Relaxed surfaces of TeRh4Zn6Pd4 (P4mm)

Miller indices refer to the conventional cell with roughly a = 4.2 Å, c = 12.2 Å. A slab's termination, or an adsorbate's site, needn't be the most stable one. Unless it was free, the lattice is the bulk crystal's, which may come from another functional.

A (001) slab (4 Pd, 4 Rh, 1 Te and 6 Zn atoms), relaxed in RPBE with the first 9 atoms held:
15
Lattice="4.3556 0 0 0 4.3556 0 0 0 25.0055" pbc="T T F"
Te 0 0 5.871
Rh 2.178 0 7.392
Rh 0 2.178 7.392
Zn 2.178 2.178 8.84
Zn 0 0 8.994
Pd 2.178 0 10.472
Pd 0 2.178 10.472
Zn 0 0 12.061
Zn 2.178 2.178 12.057
Rh 2.178 0 13.524
Rh 0 2.178 13.524
Zn 0 0 15.028
Zn 2.178 2.178 15.029
Pd 2.178 0 16.478
Pd 0 2.178 16.478

A (001) slab with H added as an adsorbate (1 H, 8 Pd, 8 Rh, 2 Te and 12 Zn atoms), relaxed in RPBE with the first 18 atoms held:
31
Lattice="4.3556 4.3556 0 -4.3556 4.3556 0 0 0 25.0055" pbc="T T F"
Te 0 0 5.871
Te 0 4.356 5.871
Rh 0 2.178 7.392
Rh -2.178 4.356 7.392
Rh 2.178 4.356 7.392
Rh 0 6.533 7.392
Zn -2.178 2.178 8.84
Zn 2.178 2.178 8.84
Zn 0 0 8.994
Zn 0 4.356 8.994
Pd 0 2.178 10.472
Pd -2.178 4.356 10.472
Pd 2.178 4.356 10.472
Pd 0 6.533 10.472
Zn 0 0 12.061
Zn -2.178 2.178 12.057
Zn 2.178 2.178 12.057
Zn 0 4.356 12.061
Rh -0.002 2.182 13.531
Rh -2.174 4.354 13.531
Rh 2.169 4.362 13.514
Rh 0.006 6.525 13.514
Zn 2.18 2.18 15.025
Zn 0.007 4.363 15.042
Zn 4.352 4.352 15.021
Zn 2.169 6.524 15.042
Pd -0.001 2.176 16.481
Pd 2.203 4.327 16.549
Pd -2.179 4.354 16.481
Pd -0.029 6.559 16.549
H 3.257 3.257 17.449

A (001) slab with H added as an adsorbate (1 H, 8 Pd, 8 Rh, 2 Te and 12 Zn atoms), relaxed in RPBE with the first 18 atoms held:
31
Lattice="4.3556 4.3556 0 -4.3556 4.3556 0 0 0 25.0055" pbc="T T F"
Te 0 0 5.871
Te 0 4.356 5.871
Rh 0 2.178 7.392
Rh -2.178 4.356 7.392
Rh 2.178 4.356 7.392
Rh 0 6.533 7.392
Zn -2.178 2.178 8.84
Zn 2.178 2.178 8.84
Zn 0 0 8.994
Zn 0 4.356 8.994
Pd 0 2.178 10.472
Pd -2.178 4.356 10.472
Pd 2.178 4.356 10.472
Pd 0 6.533 10.472
Zn 0 0 12.061
Zn -2.178 2.178 12.057
Zn 2.178 2.178 12.057
Zn 0 4.356 12.061
Rh -0.023 2.179 13.524
Rh -2.178 4.332 13.516
Rh 2.178 4.377 13.528
Rh 0.023 6.534 13.524
Zn 2.178 2.186 14.947
Zn -4.349 4.353 15.039
Zn -0.006 4.353 15.039
Zn -2.178 2.189 15.103
Pd 0.1 2.176 16.525
Pd 2.178 4.347 16.493
Pd -0.1 6.532 16.525
Pd -2.178 4.43 16.552
H -2.178 6.119 17.066
